Sr4CaCdPNBi2 (P4mm)

Sr4CaCdPNBi2 was modelled from Sr2CaNAs (Imma; itself a constructed crystal) by replacing As by Bi, then making a 1 + 1 superlattice of Ca and Cd (001) planes, then replacing 50% of the N by P in an ordered pattern.

How was it computed?
We optimised the atoms and lattice with plane-wave PBEsol in VASP, keeping the symmetry. For comparison we relaxed it with the machine-learned potential SevenNet-l3i5 and r2SCAN (VASP).

Computing times, on virtual CPUs of a shared Intel Xeon server
Method | k-points | One run
PBEsol (VASP) | 5×5×3 | 4.6 min on 1 CPU
r2SCAN (VASP) | 5×5×3 | 4.8 min on 2 CPUs
r2SCAN0 (VASP) | 3×3×2 | 4.2 min on 16 CPUs
HSE06 (VASP) | 3×3×2 | 9.4 min on 16 CPUs
SevenNet-l3i5 | n/a | under 1 s on 1 CPU
One run is the wall time to compute the 10-atom cell from scratch, at fixed geometry with those k-points, plus any analysis of its bands, orbitals and charges, which differs between methods. Semilocal runs correct the energies, forces and stresses of HSE06 (VASP) for a coarse k-mesh, and a single run's time leaves them out.

A machine-learned potential finds that this structure, once disturbed, distorts and gains at least 15 meV per atom. The formation energy's elemental references include orthorhombic P.

What does the calculation predict?
Property | PBEsol | SevenNet-l3i5 | r2SCAN
Formation energy (eV/atom) | −0.812 | −0.804 | −0.948
Volume per atom (Å³) | 29.50 | 31.09 | 30.49
Bulk modulus (GPa) | 42 | n/a | 42
Shear modulus (GPa) | 26 | n/a | 26
Debye temperature from elasticity (K) | 236 | n/a | 234

It has no band gap in PBEsol.

What is known of its stability?
At 0 K, PBEsol finds no imaginary vibration at the zone centre, though BEEF-vdW in the program VASP finds a vibration that is very soft or unstable.

Where are the atoms?
The crystal is tetragonal (P4mm). Its primitive cell in extended XYZ format, in Å:
10
Lattice="5.5538 0 0 0 5.5538 0 0 0 9.5626" pbc="T T T"
P 0 0 0.103
N 0 0 4.706
Cd 0 0 2.574
Ca 0 0 6.931
Bi 2.777 2.777 2.411
Bi 2.777 2.777 7.103
Sr 0 2.777 0.207
Sr 0 2.777 4.614
Sr 2.777 0 0.207
Sr 2.777 0 4.614